Relaxed structures from a DFT study of the reaction O-H* + O-Ti(OiPr)3* → (O)2Ti(OiPr)2* + iPrOH (later ligand exchange; following O-H* + Ti(OiPr)4 → O-Ti(OiPr)3* + iPrOH; the grafted Ti is bonded to one O and one OH of the surface) on amorphous InGaZnO4 with 6.9 OH per nm²

They can include metastable forms and reference structures, such as a clean host or a free molecule. Learned potentials proposed many of the starting structures, and made any amorphous part.

A slab (C9Ga12H34In12O58TiZn12), relaxed in r2SCAN+rVV10 with the first 49 atoms held:
138
Lattice="10.829 0 0 0.3179 10.7511 0 0 0 30" pbc="T T F"
H 6.159 1.301 6.038
H 9.985 6.903 6
O 6.706 1.677 6.732
H 1.831 8.44 6.737
O 10.09 6.826 6.95
O 8.868 9.608 7.05
H 6.772 5.285 7.134
O 2.513 8.651 7.381
H 3.297 10.146 7.561
Zn 3.717 7.121 7.902
Zn 6.086 3.032 8.03
O 6.423 4.947 7.963
O 2.601 5.678 8.016
In 7.698 0.346 8.124
Zn 0.766 6.134 8.088
Ga 9.493 8.29 8.071
O 3.888 10.652 8.162
O 5.386 7.717 8.442
O 4.489 2.702 9.114
O 0.259 7.92 9.051
O 1.716 3.176 9.243
Zn 1.709 9.127 9.236
Ga 4.83 9.322 9.173
O 7.258 2.042 9.269
In 2.622 1.39 9.402
H 9.552 5.044 9.396
O 10.501 5.272 9.447
O 6.345 10.305 9.376
O 8.415 7.617 9.45
In 3.377 4.463 9.578
In 6.727 6.307 9.645
O 9.246 10.389 9.787
O 0.994 0.127 9.881
O 3.435 8.629 10.243
In 5.629 1.426 10.6
O 8.09 4.944 10.619
O 4.987 5.459 10.582
Ga 10.218 0.599 10.681
O 9.913 2.411 10.734
Zn 8.079 2.971 10.749
In 10.23 7.105 10.838
In 7.68 9.351 10.783
In 0.573 3.853 10.89
O 3.678 0.929 11.12
O 2.184 5.177 11.183
Zn 4.381 7.154 11.381
O 6.287 7.765 11.385
O 6.467 2.804 11.964
Zn 2.419 8.977 11.968
O 0.568 8.504 11.875
O 6.569 0.069 11.97
O 1.539 2.365 12.124
O 10.392 5.534 12.213
Zn 5.669 4.575 12.296
Ga 8.672 4.972 12.437
O 8.775 8.324 12.419
O 9.958 0.346 12.517
Ga 2.888 1.186 12.863
O 3.299 7.312 12.896
Ga 7.141 7.549 13.087
Ga 10.283 9.34 13.074
O 8.899 3.303 13.219
O 7.179 5.717 13.221
In 2.31 5.42 13.278
O 3.063 10.105 13.318
In 10.748 2.175 13.444
In 6.524 1.261 13.589
O 4.278 4.627 13.694
O 4.438 1.658 13.87
Zn 4.097 8.61 14.142
O 6.001 8.449 14.224
O 1.629 1.317 14.455
O 0.928 4.043 14.531
Ga 4.716 3.231 14.78
O 1.364 6.53 14.839
O 10.833 9.62 14.808
O 7.471 0.024 14.994
O 6.581 2.912 15.028
Ga 8.382 3.322 15.023
H 1.864 7.286 15.229
Zn 1.911 10.281 15.21
O 8.432 7.873 15.328
O 9.743 2.09 15.441
Ga 7.123 9.167 15.518
H 5.996 6.276 15.645
Zn 9.256 0.29 15.722
O 9.072 4.851 15.69
O 2.879 8.646 15.685
Ga 0.179 5.328 15.751
In 1.456 2.536 16.092
Zn 10.28 8.384 16.172
O 3.578 3.155 16.269
O 6.44 6.184 16.498
Ga 8.389 6.382 16.488
H 3.318 8.476 16.539
H 3.694 3.864 16.911
O 10.3 6.662 16.876
O 1.368 0.651 17.018
H 2.884 5.991 17.126
O 0.89 4.217 17.227
O 6.41 9.091 17.192
O 9.883 9.981 17.326
H 0.605 0.398 17.554
O 4.228 7.391 17.733
H 9.137 9.881 17.927
H 0.262 4.148 17.953
Ti 6.043 7.582 18.04
C 3.268 6.406 18.071
H 1.71 7.895 18.232
O 7.862 6.713 18.32
H 4.775 4.866 18.369
C 2.114 7.062 18.811
C 3.909 5.291 18.889
H 9.58 5.902 19.043
H 1.303 6.35 18.969
H 3.191 4.492 19.09
H 4.013 9.728 19.114
H 9.844 8.28 19.307
C 8.721 6.452 19.446
H 5.43 10.604 19.706
H 4.259 5.682 19.848
H 2.457 7.444 19.775
O 5.942 7.974 19.82
H 7.627 4.667 19.96
C 9.234 7.748 20.039
C 4.591 9.973 20.006
H 8.397 8.375 20.35
C 7.986 5.577 20.446
C 5.107 8.716 20.688
H 3.951 10.54 20.686
H 7.134 6.112 20.864
H 9.861 7.544 20.911
H 4.251 8.075 20.953
H 8.656 5.29 21.259
H 6.721 9.695 21.726
C 5.883 9.034 21.956
H 6.277 8.122 22.407
H 5.241 9.533 22.684

A slab (C9Ga12H34In12O58TiZn12), relaxed in r2SCAN+rVV10 with the first 49 atoms held:
138
Lattice="10.829 0 0 0.3179 10.7511 0 0 0 30" pbc="T T F"
H 6.159 1.301 6.038
H 9.985 6.903 6
O 6.706 1.677 6.732
H 1.831 8.44 6.737
O 10.09 6.826 6.95
O 8.868 9.608 7.05
H 6.772 5.285 7.134
O 2.513 8.651 7.381
H 3.297 10.146 7.561
Zn 3.717 7.121 7.902
Zn 6.086 3.032 8.03
O 6.423 4.947 7.963
O 2.601 5.678 8.016
In 7.698 0.346 8.124
Zn 0.766 6.134 8.088
Ga 9.493 8.29 8.071
O 3.888 10.652 8.162
O 5.386 7.717 8.442
O 4.489 2.702 9.114
O 0.259 7.92 9.051
O 1.716 3.176 9.243
Zn 1.709 9.127 9.236
Ga 4.83 9.322 9.173
O 7.258 2.042 9.269
In 2.622 1.39 9.402
H 9.552 5.044 9.396
O 10.501 5.272 9.447
O 6.345 10.305 9.376
O 8.415 7.617 9.45
In 3.377 4.463 9.578
In 6.727 6.307 9.645
O 9.246 10.389 9.787
O 0.994 0.127 9.881
O 3.435 8.629 10.243
In 5.629 1.426 10.6
O 8.09 4.944 10.619
O 4.987 5.459 10.582
Ga 10.218 0.599 10.681
O 9.913 2.411 10.734
Zn 8.079 2.971 10.749
In 10.23 7.105 10.838
In 7.68 9.351 10.783
In 0.573 3.853 10.89
O 3.678 0.929 11.12
O 2.184 5.177 11.183
Zn 4.381 7.154 11.381
O 6.287 7.765 11.385
O 6.467 2.804 11.964
Zn 2.419 8.977 11.968
O 0.556 8.51 11.888
O 6.572 0.066 11.98
O 1.526 2.322 12.095
O 10.39 5.544 12.206
Zn 5.677 4.563 12.289
Ga 8.672 4.985 12.435
O 9.961 0.332 12.527
O 8.756 8.321 12.485
Ga 2.878 1.198 12.871
O 3.327 7.339 12.911
Ga 7.092 7.552 13.061
Ga 10.287 9.332 13.115
O 8.903 3.295 13.167
O 7.171 5.725 13.21
In 2.347 5.441 13.253
O 3.017 10.125 13.326
In 10.747 2.167 13.436
In 6.502 1.225 13.623
O 4.291 4.635 13.683
O 4.426 1.671 13.885
O 6.006 8.422 14.233
Zn 4.088 8.655 14.17
O 0.97 4.072 14.404
O 1.614 1.375 14.497
O 1.247 6.655 14.664
Ga 4.723 3.25 14.789
O 10.75 9.605 14.882
O 6.593 2.913 15.001
Ga 8.381 3.376 14.964
O 7.681 10.733 15.104
H 1.757 7.305 15.186
Zn 1.847 10.341 15.242
O 9.697 2.124 15.429
O 9.085 5.017 15.395
Ga 10.985 5.37 15.525
H 6.073 6.014 15.595
Zn 9.167 0.32 15.742
O 2.901 8.752 15.748
Ga 6.917 9.164 15.683
O 8.296 7.953 15.895
In 1.422 2.647 16.124
O 3.57 3.238 16.273
Zn 10.165 8.445 16.367
O 6.397 5.81 16.482
Ga 8.195 6.22 16.529
H 3.453 8.907 16.528
H 3.722 3.973 16.878
O 10.423 6.641 16.889
O 5.711 9.197 17.044
O 1.345 0.753 17.055
O 0.723 4.368 17.095
H 5.664 8.29 17.371
O 9.947 10.127 17.414
H 0.545 0.508 17.543
H 7.068 3.493 17.659
H 1.257 8.086 17.985
H 9.269 10.096 18.096
H 3.266 6.7 18.185
O 8.628 5.618 18.312
Ti 10.645 5.372 18.43
C 7.387 3.565 18.702
H 8.323 3.02 18.836
H 6.657 5.568 18.834
H 3.623 8.338 18.768
C 3.042 7.432 18.965
C 1.557 7.753 18.992
C 7.562 5.017 19.104
H 1.854 2.286 19.202
H 6.617 3.089 19.313
O 0.828 6.581 19.315
H 10.314 1.397 19.469
O 10.643 4.039 19.641
H 1.723 9.775 19.708
H 3.354 7.025 19.93
C 1.217 8.848 19.987
H 10.971 9.035 19.994
H 2.35 3.73 20.12
C 1.788 2.795 20.167
C 10.319 1.81 20.482
C 0.335 3.074 20.522
C 7.842 5.218 20.579
H 9.289 2.016 20.777
H 8.023 6.273 20.792
H 2.247 2.149 20.918
H 8.711 4.644 20.898
H 1.529 8.559 20.993
H 10.729 1.056 21.157
H 6.977 4.897 21.163
H 0.291 3.502 21.535

A slab (C9Ga12H34In12O58TiZn12), relaxed in r2SCAN+rVV10 with the first 49 atoms held:
138
Lattice="10.829 0 0 0.3179 10.7511 0 0 0 30" pbc="T T F"
H 6.159 1.301 6.038
H 9.985 6.903 6
O 6.706 1.677 6.732
H 1.832 8.44 6.737
O 10.09 6.826 6.95
O 8.868 9.608 7.05
H 6.772 5.285 7.134
O 2.513 8.651 7.381
H 3.297 10.146 7.561
Zn 3.717 7.121 7.902
Zn 6.086 3.032 8.03
O 6.423 4.947 7.963
O 2.601 5.678 8.016
In 7.698 0.346 8.124
Zn 0.766 6.134 8.088
Ga 9.493 8.29 8.071
O 3.888 10.652 8.162
O 5.386 7.717 8.442
O 4.489 2.702 9.114
O 0.259 7.92 9.051
O 1.716 3.176 9.243
Zn 1.709 9.127 9.236
Ga 4.83 9.322 9.173
O 7.258 2.042 9.269
In 2.622 1.39 9.402
H 9.552 5.044 9.396
O 10.501 5.272 9.447
O 8.415 7.617 9.45
O 6.345 10.305 9.376
In 3.377 4.463 9.578
In 6.727 6.307 9.645
O 9.246 10.39 9.787
O 0.994 0.127 9.881
O 3.435 8.628 10.243
In 5.629 1.426 10.6
O 8.09 4.944 10.619
O 4.987 5.459 10.582
Ga 10.218 0.599 10.681
O 9.913 2.411 10.734
Zn 8.079 2.971 10.749
In 10.23 7.105 10.838
In 7.68 9.351 10.783
In 0.573 3.853 10.89
O 3.678 0.929 11.12
O 2.184 5.177 11.183
Zn 4.381 7.154 11.381
O 6.286 7.765 11.385
O 6.467 2.804 11.964
Zn 2.419 8.978 11.968
O 0.552 8.514 11.887
O 6.563 0.061 11.979
O 1.532 2.328 12.096
O 10.389 5.54 12.203
Zn 5.673 4.563 12.289
Ga 8.673 4.979 12.435
O 9.963 0.334 12.529
O 8.751 8.317 12.491
Ga 2.885 1.2 12.878
O 3.328 7.338 12.908
Ga 7.086 7.543 13.055
Ga 10.281 9.333 13.119
O 8.902 3.296 13.182
O 7.173 5.718 13.204
In 2.346 5.437 13.254
O 3.032 10.123 13.327
In 10.751 2.173 13.436
In 6.522 1.24 13.611
O 4.294 4.633 13.686
O 4.438 1.677 13.892
Zn 4.089 8.646 14.178
O 6.008 8.369 14.264
O 0.962 4.067 14.412
O 1.61 1.366 14.492
O 1.24 6.644 14.646
Ga 4.738 3.258 14.802
O 10.736 9.58 14.891
O 6.606 2.894 15.017
Ga 8.388 3.387 14.982
O 7.746 10.721 15.042
H 1.743 7.305 15.166
Zn 1.844 10.324 15.232
O 9.713 2.139 15.448
O 9.068 5.044 15.413
Ga 10.982 5.373 15.535
H 5.958 6.01 15.531
Zn 9.206 0.321 15.741
O 2.864 8.709 15.726
Ga 6.9 9.207 15.666
O 8.221 7.973 16.038
In 1.407 2.637 16.126
O 3.571 3.237 16.279
O 6.312 5.674 16.364
Zn 10.137 8.433 16.399
Ga 8.06 6.203 16.501
H 3.41 8.833 16.515
H 3.719 3.982 16.874
O 10.502 6.654 16.896
O 5.575 9.502 16.876
O 1.385 0.722 17.025
O 0.675 4.339 17.108
H 5.488 10.436 17.09
O 9.971 10.132 17.423
H 0.622 0.466 17.564
H 2.847 6.231 17.64
H 6.885 3.636 17.742
H 9.305 10.11 18.116
H 1.347 8.086 18.166
O 8.564 5.702 18.275
H 3.819 7.545 18.319
Ti 10.591 5.395 18.416
C 3.036 6.818 18.544
H 10.483 2.082 18.797
C 7.227 3.732 18.775
H 6.6 5.774 18.841
H 8.138 3.147 18.912
C 1.757 7.501 19.005
H 2.012 2.902 19.095
C 7.485 5.189 19.113
H 3.401 6.15 19.329
H 6.45 3.322 19.423
O 0.799 6.518 19.375
O 10.491 3.977 19.55
C 10.788 2.612 19.716
C 1.459 2.447 19.919
H 2.671 9.228 19.905
H 1.731 1.392 19.972
C 1.985 8.427 20.185
H 1.041 8.871 20.505
C 7.812 5.437 20.57
H 8.025 6.495 20.736
H 8.933 2.169 20.753
H 1.758 2.944 20.844
C 10.007 2.046 20.893
H 8.675 4.85 20.885
H 10.222 0.983 21.014
H 2.411 7.875 21.025
H 6.957 5.163 21.19
H 10.295 2.564 21.811

A slab (C9Ga12H34In12O58TiZn12), relaxed in r2SCAN+rVV10 with the first 49 atoms held:
138
Lattice="10.829 0 0 0.3179 10.7511 0 0 0 30" pbc="T T F"
H 6.159 1.301 6.038
H 9.985 6.903 6
O 6.706 1.677 6.732
H 1.831 8.44 6.737
O 10.09 6.826 6.95
O 8.868 9.608 7.05
H 6.772 5.285 7.134
O 2.513 8.651 7.381
H 3.297 10.146 7.561
Zn 3.717 7.121 7.902
Zn 6.086 3.032 8.03
O 6.423 4.947 7.963
O 2.601 5.678 8.016
In 7.698 0.346 8.124
Zn 0.766 6.134 8.088
Ga 9.493 8.29 8.071
O 3.888 10.652 8.162
O 5.386 7.717 8.442
O 4.489 2.702 9.114
O 0.259 7.92 9.051
O 1.716 3.176 9.243
Zn 1.709 9.127 9.236
Ga 4.83 9.322 9.173
O 7.258 2.042 9.269
In 2.622 1.39 9.402
H 9.552 5.044 9.396
O 10.501 5.272 9.447
O 6.345 10.305 9.376
O 8.415 7.617 9.45
In 3.377 4.463 9.578
In 6.727 6.307 9.645
O 9.246 10.389 9.787
O 0.994 0.127 9.881
O 3.435 8.629 10.243
In 5.629 1.426 10.6
O 8.09 4.944 10.619
O 4.987 5.459 10.582
Ga 10.218 0.599 10.681
O 9.913 2.411 10.734
Zn 8.079 2.971 10.749
In 10.23 7.105 10.838
In 7.68 9.351 10.783
In 0.573 3.853 10.89
O 3.678 0.929 11.12
O 2.184 5.177 11.183
Zn 4.381 7.154 11.381
O 6.287 7.765 11.385
O 6.467 2.804 11.964
Zn 2.419 8.977 11.968
O 0.567 8.508 11.872
O 6.572 0.07 11.972
O 1.54 2.365 12.124
O 10.392 5.535 12.212
Zn 5.667 4.573 12.295
Ga 8.672 4.972 12.437
O 8.772 8.323 12.429
O 9.956 0.348 12.517
Ga 2.892 1.184 12.864
O 3.298 7.309 12.896
Ga 7.134 7.544 13.077
Ga 10.284 9.341 13.075
O 8.903 3.311 13.228
O 7.18 5.716 13.224
In 2.306 5.418 13.28
O 3.076 10.1 13.316
In 10.75 2.176 13.448
In 6.533 1.261 13.593
O 4.278 4.625 13.693
O 4.445 1.659 13.868
Zn 4.103 8.601 14.144
O 6.012 8.437 14.229
O 1.631 1.311 14.449
O 0.933 4.039 14.535
Ga 4.725 3.231 14.778
O 1.35 6.528 14.837
O 10.837 9.618 14.805
O 7.473 0.02 15.003
O 6.589 2.915 15.028
Ga 8.391 3.332 15.033
H 1.857 7.284 15.221
Zn 1.919 10.277 15.21
O 9.744 2.088 15.443
O 8.448 7.885 15.406
Ga 7.123 9.164 15.529
H 6.053 6.249 15.64
Zn 9.259 0.285 15.725
O 9.08 4.859 15.715
O 2.866 8.63 15.672
Ga 0.184 5.32 15.766
In 1.474 2.526 16.089
Zn 10.306 8.382 16.182
O 3.59 3.149 16.267
O 6.464 6.172 16.511
H 3.296 8.43 16.526
Ga 8.415 6.385 16.556
H 3.707 3.852 16.916
O 10.326 6.662 16.911
O 1.397 0.642 17.017
O 0.891 4.19 17.233
H 2.799 5.937 17.176
O 6.334 9.092 17.169
O 9.957 9.998 17.329
H 0.62 0.381 17.53
O 4.182 7.339 17.675
H 0.248 4.086 17.942
Ti 5.986 7.575 18.005
H 9.259 9.89 17.982
C 3.242 6.365 18.088
H 4.774 4.84 18.334
H 1.684 7.844 18.31
O 7.803 6.73 18.369
C 3.924 5.259 18.885
H 10.127 5.46 18.925
C 2.143 7.04 18.889
H 3.22 4.455 19.115
H 1.36 6.325 19.143
H 10.096 7.971 19.142
H 3.938 9.679 19.146
H 8.702 4.487 19.396
C 9.317 5.353 19.648
C 8.486 6.623 19.627
H 5.403 10.566 19.578
H 4.307 5.657 19.829
H 2.557 7.462 19.807
O 5.886 7.926 19.796
C 9.312 7.866 19.894
H 8.664 8.746 19.882
C 4.585 9.962 19.978
H 7.696 6.556 20.38
H 9.748 5.196 20.639
C 5.141 8.735 20.683
H 4.005 10.573 20.673
H 9.782 7.808 20.879
H 4.303 8.126 21.059
H 6.857 9.734 21.519
C 6.028 9.109 21.86
H 6.441 8.214 22.328
H 5.462 9.665 22.61

A slab (C6Ga12H26In12O57TiZn12), relaxed in r2SCAN+rVV10 with the first 49 atoms held:
126
Lattice="10.829 0 0 0.3179 10.7511 0 0 0 30" pbc="T T F"
H 6.159 1.301 6.038
H 9.985 6.903 6
O 6.706 1.677 6.732
H 1.831 8.44 6.737
O 10.09 6.826 6.95
O 8.868 9.608 7.05
H 6.772 5.285 7.134
O 2.513 8.651 7.381
H 3.297 10.146 7.561
Zn 3.717 7.121 7.902
Zn 6.086 3.032 8.03
O 6.423 4.947 7.963
O 2.601 5.678 8.016
In 7.698 0.346 8.124
Zn 0.766 6.134 8.088
Ga 9.493 8.29 8.071
O 3.888 10.652 8.162
O 5.386 7.717 8.442
O 4.489 2.702 9.114
O 0.259 7.92 9.051
O 1.716 3.176 9.243
Zn 1.709 9.127 9.236
Ga 4.83 9.322 9.173
O 7.258 2.042 9.269
In 2.622 1.39 9.402
H 9.552 5.044 9.396
O 10.501 5.272 9.447
O 6.345 10.305 9.376
O 8.415 7.617 9.45
In 3.377 4.463 9.578
In 6.727 6.307 9.645
O 9.246 10.389 9.787
O 0.994 0.127 9.881
O 3.435 8.629 10.243
In 5.629 1.426 10.6
O 8.09 4.944 10.619
O 4.987 5.459 10.582
Ga 10.218 0.599 10.681
O 9.913 2.411 10.734
Zn 8.079 2.971 10.749
In 10.23 7.105 10.838
In 7.68 9.351 10.783
In 0.573 3.853 10.89
O 3.678 0.929 11.12
O 2.184 5.177 11.183
Zn 4.381 7.154 11.381
O 6.287 7.765 11.385
O 6.467 2.804 11.964
Zn 2.419 8.977 11.968
O 0.575 8.493 11.885
O 6.571 0.073 11.965
O 1.544 2.362 12.121
O 10.395 5.53 12.216
Zn 5.672 4.583 12.293
Ga 8.672 4.972 12.436
O 8.782 8.325 12.395
O 9.973 0.341 12.519
Ga 2.892 1.187 12.862
O 3.296 7.313 12.902
Ga 7.149 7.558 13.118
Ga 10.28 9.334 13.071
O 8.898 3.275 13.179
O 7.178 5.717 13.216
In 2.299 5.433 13.274
O 3.044 10.108 13.326
In 10.754 2.169 13.431
In 6.521 1.269 13.577
O 4.255 4.609 13.665
O 4.438 1.651 13.883
O 5.989 8.523 14.202
Zn 4.087 8.608 14.151
O 1.63 1.331 14.462
O 0.955 4.064 14.521
Ga 4.71 3.239 14.767
O 1.309 6.582 14.833
O 10.828 9.618 14.813
O 7.512 0.049 14.957
O 6.58 2.932 15.025
Ga 8.382 3.307 14.977
O 8.381 7.848 15.149
H 1.838 7.307 15.246
Zn 1.904 10.288 15.195
O 9.755 2.117 15.445
O 9.094 4.892 15.496
Ga 7.132 9.207 15.486
Zn 9.276 0.317 15.741
Ga 0.174 5.344 15.722
O 2.87 8.654 15.703
In 1.464 2.567 16.085
Zn 10.271 8.394 16.168
O 3.582 3.185 16.27
Ga 8.415 6.392 16.299
H 3.317 8.523 16.56
H 3.684 3.919 16.887
O 10.197 6.669 16.89
O 1.342 0.682 17.001
O 0.884 4.274 17.196
H 2.88 6.151 17.193
O 6.626 9.137 17.222
O 9.768 9.938 17.313
O 6.969 6.29 17.356
H 0.664 0.452 17.647
O 4.244 7.516 17.844
H 8.954 9.817 17.816
H 0.32 4.267 17.974
Ti 6.07 7.669 18.093
C 3.254 6.546 18.151
H 1.722 8.062 18.297
H 4.721 4.972 18.451
C 2.106 7.222 18.88
C 3.854 5.406 18.961
H 1.281 6.526 19.038
H 3.115 4.62 19.135
H 9.171 7.501 19.219
H 2.451 7.601 19.845
O 6.532 7.745 19.839
H 7.824 5.406 19.851
H 4.195 5.776 19.931
H 8.839 9.023 20.077
C 8.909 7.94 20.187
C 7.594 7.37 20.697
C 7.638 5.856 20.829
H 9.723 7.721 20.883
H 6.689 5.478 21.208
H 8.431 5.551 21.515
H 7.371 7.811 21.678

A slab (C6Ga12H26In12O57TiZn12), relaxed in r2SCAN+rVV10 with the first 49 atoms held:
126
Lattice="10.829 0 0 0.3179 10.7511 0 0 0 30" pbc="T T F"
H 6.159 1.301 6.038
H 9.985 6.903 6
O 6.706 1.677 6.732
H 1.831 8.44 6.737
O 10.09 6.826 6.95
O 8.868 9.608 7.05
H 6.772 5.285 7.134
O 2.513 8.651 7.381
H 3.297 10.146 7.561
Zn 3.717 7.121 7.902
Zn 6.086 3.032 8.03
O 6.423 4.947 7.963
O 2.601 5.678 8.016
In 7.698 0.346 8.124
Zn 0.766 6.134 8.088
Ga 9.493 8.29 8.071
O 3.888 10.652 8.162
O 5.386 7.717 8.442
O 4.489 2.702 9.114
O 0.259 7.92 9.051
O 1.716 3.176 9.243
Zn 1.709 9.127 9.236
Ga 4.83 9.322 9.173
O 7.258 2.042 9.269
In 2.622 1.39 9.402
H 9.552 5.044 9.396
O 10.501 5.272 9.447
O 6.345 10.305 9.376
O 8.415 7.617 9.45
In 3.377 4.463 9.578
In 6.727 6.307 9.645
O 9.246 10.389 9.787
O 0.994 0.127 9.881
O 3.435 8.629 10.243
In 5.629 1.426 10.6
O 8.09 4.944 10.619
O 4.987 5.459 10.582
Ga 10.218 0.599 10.681
O 9.913 2.411 10.734
Zn 8.079 2.971 10.749
In 10.23 7.105 10.838
In 7.68 9.351 10.783
In 0.573 3.853 10.89
O 3.678 0.929 11.12
O 2.184 5.177 11.183
Zn 4.381 7.154 11.381
O 6.287 7.765 11.385
O 6.467 2.804 11.964
Zn 2.419 8.977 11.968
O 0.573 8.495 11.884
O 6.572 0.074 11.963
O 1.543 2.361 12.121
O 10.394 5.531 12.216
Zn 5.671 4.583 12.294
Ga 8.672 4.973 12.436
O 8.78 8.326 12.397
O 9.971 0.341 12.518
Ga 2.891 1.187 12.861
O 3.295 7.313 12.901
Ga 7.148 7.557 13.119
Ga 10.277 9.334 13.071
O 8.898 3.278 13.182
O 7.177 5.717 13.214
In 2.299 5.432 13.275
O 3.044 10.109 13.326
In 10.752 2.169 13.432
In 6.522 1.27 13.577
O 4.254 4.607 13.664
O 4.437 1.65 13.881
O 5.987 8.522 14.201
Zn 4.085 8.607 14.151
O 1.628 1.332 14.462
O 0.953 4.063 14.522
Ga 4.708 3.237 14.768
O 1.31 6.581 14.834
O 10.825 9.62 14.813
O 7.511 0.048 14.954
O 6.578 2.932 15.025
Ga 8.381 3.31 14.981
H 1.838 7.307 15.246
O 8.378 7.848 15.157
Zn 1.905 10.291 15.196
O 9.752 2.117 15.446
O 9.092 4.893 15.509
Ga 7.129 9.208 15.486
Zn 9.272 0.316 15.741
Ga 0.176 5.344 15.725
O 2.863 8.654 15.702
In 1.458 2.566 16.088
Zn 10.278 8.398 16.171
O 3.577 3.176 16.267
Ga 8.421 6.396 16.314
H 3.308 8.521 16.56
H 3.703 3.879 16.915
O 10.206 6.674 16.891
O 1.339 0.682 17.006
O 0.876 4.27 17.2
H 2.868 6.154 17.176
O 6.612 9.148 17.218
O 9.778 9.944 17.317
O 6.986 6.299 17.387
H 0.643 0.45 17.632
O 4.241 7.504 17.833
H 8.971 9.828 17.833
H 0.29 4.248 17.963
C 3.261 6.523 18.136
Ti 6.064 7.679 18.091
H 4.745 4.952 18.354
H 1.723 8.022 18.358
C 3.885 5.361 18.896
C 2.128 7.172 18.91
H 3.153 4.566 19.061
H 1.314 6.465 19.074
H 9.147 7.64 19.205
O 6.525 7.754 19.84
H 4.245 5.698 19.872
H 2.496 7.532 19.874
C 8.896 7.891 20.239
H 8.836 8.978 20.336
H 7.639 6.171 20.499
C 7.576 7.259 20.653
H 9.712 7.535 20.873
C 7.234 7.539 22.106
H 7.17 8.616 22.273
H 6.273 7.093 22.364
H 7.999 7.128 22.767

A slab (C6Ga12H26In12O57TiZn12), relaxed in r2SCAN+rVV10 with the first 49 atoms held:
126
Lattice="10.829 0 0 0.3179 10.7511 0 0 0 30" pbc="T T F"
H 6.159 1.301 6.038
H 9.985 6.903 6
O 6.706 1.677 6.732
H 1.831 8.44 6.737
O 10.09 6.826 6.95
O 8.868 9.608 7.05
H 6.772 5.285 7.134
O 2.513 8.651 7.381
H 3.297 10.146 7.561
Zn 3.717 7.121 7.902
Zn 6.086 3.032 8.03
O 6.423 4.947 7.963
O 2.601 5.678 8.016
In 7.698 0.346 8.124
Zn 0.766 6.134 8.088
Ga 9.493 8.29 8.071
O 3.888 10.652 8.162
O 5.386 7.717 8.442
O 4.489 2.702 9.114
O 0.259 7.92 9.051
O 1.716 3.176 9.243
Zn 1.709 9.127 9.236
Ga 4.83 9.322 9.173
O 7.258 2.042 9.269
In 2.622 1.39 9.402
H 9.552 5.044 9.396
O 10.501 5.272 9.447
O 6.345 10.305 9.376
O 8.415 7.617 9.45
In 3.377 4.463 9.578
In 6.727 6.307 9.645
O 9.246 10.389 9.787
O 0.994 0.127 9.881
O 3.435 8.629 10.243
In 5.629 1.426 10.6
O 8.09 4.944 10.619
O 4.987 5.459 10.582
Ga 10.218 0.599 10.681
O 9.913 2.411 10.734
Zn 8.079 2.971 10.749
In 10.23 7.105 10.838
In 7.68 9.351 10.783
In 0.573 3.853 10.89
O 3.678 0.929 11.12
O 2.184 5.177 11.183
Zn 4.381 7.154 11.381
O 6.287 7.765 11.385
O 6.467 2.804 11.964
Zn 2.419 8.977 11.968
O 0.573 8.495 11.885
O 6.572 0.074 11.963
O 1.543 2.362 12.122
O 10.394 5.531 12.215
Zn 5.671 4.583 12.294
Ga 8.671 4.972 12.436
O 8.781 8.327 12.396
O 9.972 0.342 12.519
Ga 2.891 1.188 12.861
O 3.296 7.314 12.902
Ga 7.15 7.556 13.121
Ga 10.277 9.335 13.072
O 8.897 3.277 13.183
O 7.176 5.716 13.213
In 2.301 5.433 13.275
O 3.041 10.11 13.325
In 10.752 2.17 13.432
In 6.522 1.271 13.576
O 4.254 4.607 13.664
O 4.437 1.649 13.882
O 5.986 8.524 14.2
Zn 4.085 8.61 14.15
O 1.628 1.334 14.465
O 0.95 4.065 14.52
Ga 4.707 3.236 14.769
O 1.315 6.581 14.833
O 10.825 9.621 14.814
O 7.514 0.048 14.95
O 6.577 2.93 15.026
Ga 8.38 3.31 14.982
O 8.376 7.841 15.146
H 1.84 7.308 15.247
Zn 1.903 10.291 15.193
O 9.754 2.119 15.447
O 9.09 4.891 15.512
Ga 7.135 9.206 15.48
Zn 9.275 0.319 15.742
Ga 0.174 5.348 15.722
O 2.869 8.661 15.704
In 1.454 2.57 16.088
Zn 10.267 8.399 16.167
O 3.576 3.179 16.267
Ga 8.416 6.395 16.316
H 3.315 8.536 16.562
H 3.693 3.894 16.904
O 10.205 6.675 16.885
O 1.326 0.686 17.006
O 0.88 4.277 17.199
H 2.882 6.183 17.178
O 6.64 9.146 17.222
O 9.723 9.933 17.315
O 6.974 6.303 17.374
H 0.652 0.462 17.656
O 4.25 7.533 17.849
H 8.875 9.815 17.762
H 0.298 4.261 17.965
C 3.261 6.557 18.142
Ti 6.074 7.69 18.105
H 1.732 8.071 18.329
H 4.728 4.977 18.393
C 3.866 5.399 18.922
C 2.118 7.218 18.892
H 1.293 6.519 19.039
H 3.126 4.612 19.086
H 9.196 7.884 19.292
H 8.672 6.273 19.804
O 6.519 7.801 19.849
H 4.218 5.745 19.897
H 2.468 7.577 19.862
C 8.858 7.292 20.148
H 8.066 9.942 20.29
C 7.6 7.891 20.756
H 9.668 7.272 20.88
C 7.794 9.342 21.162
H 7.319 7.305 21.641
H 6.874 9.747 21.583
H 8.589 9.431 21.905
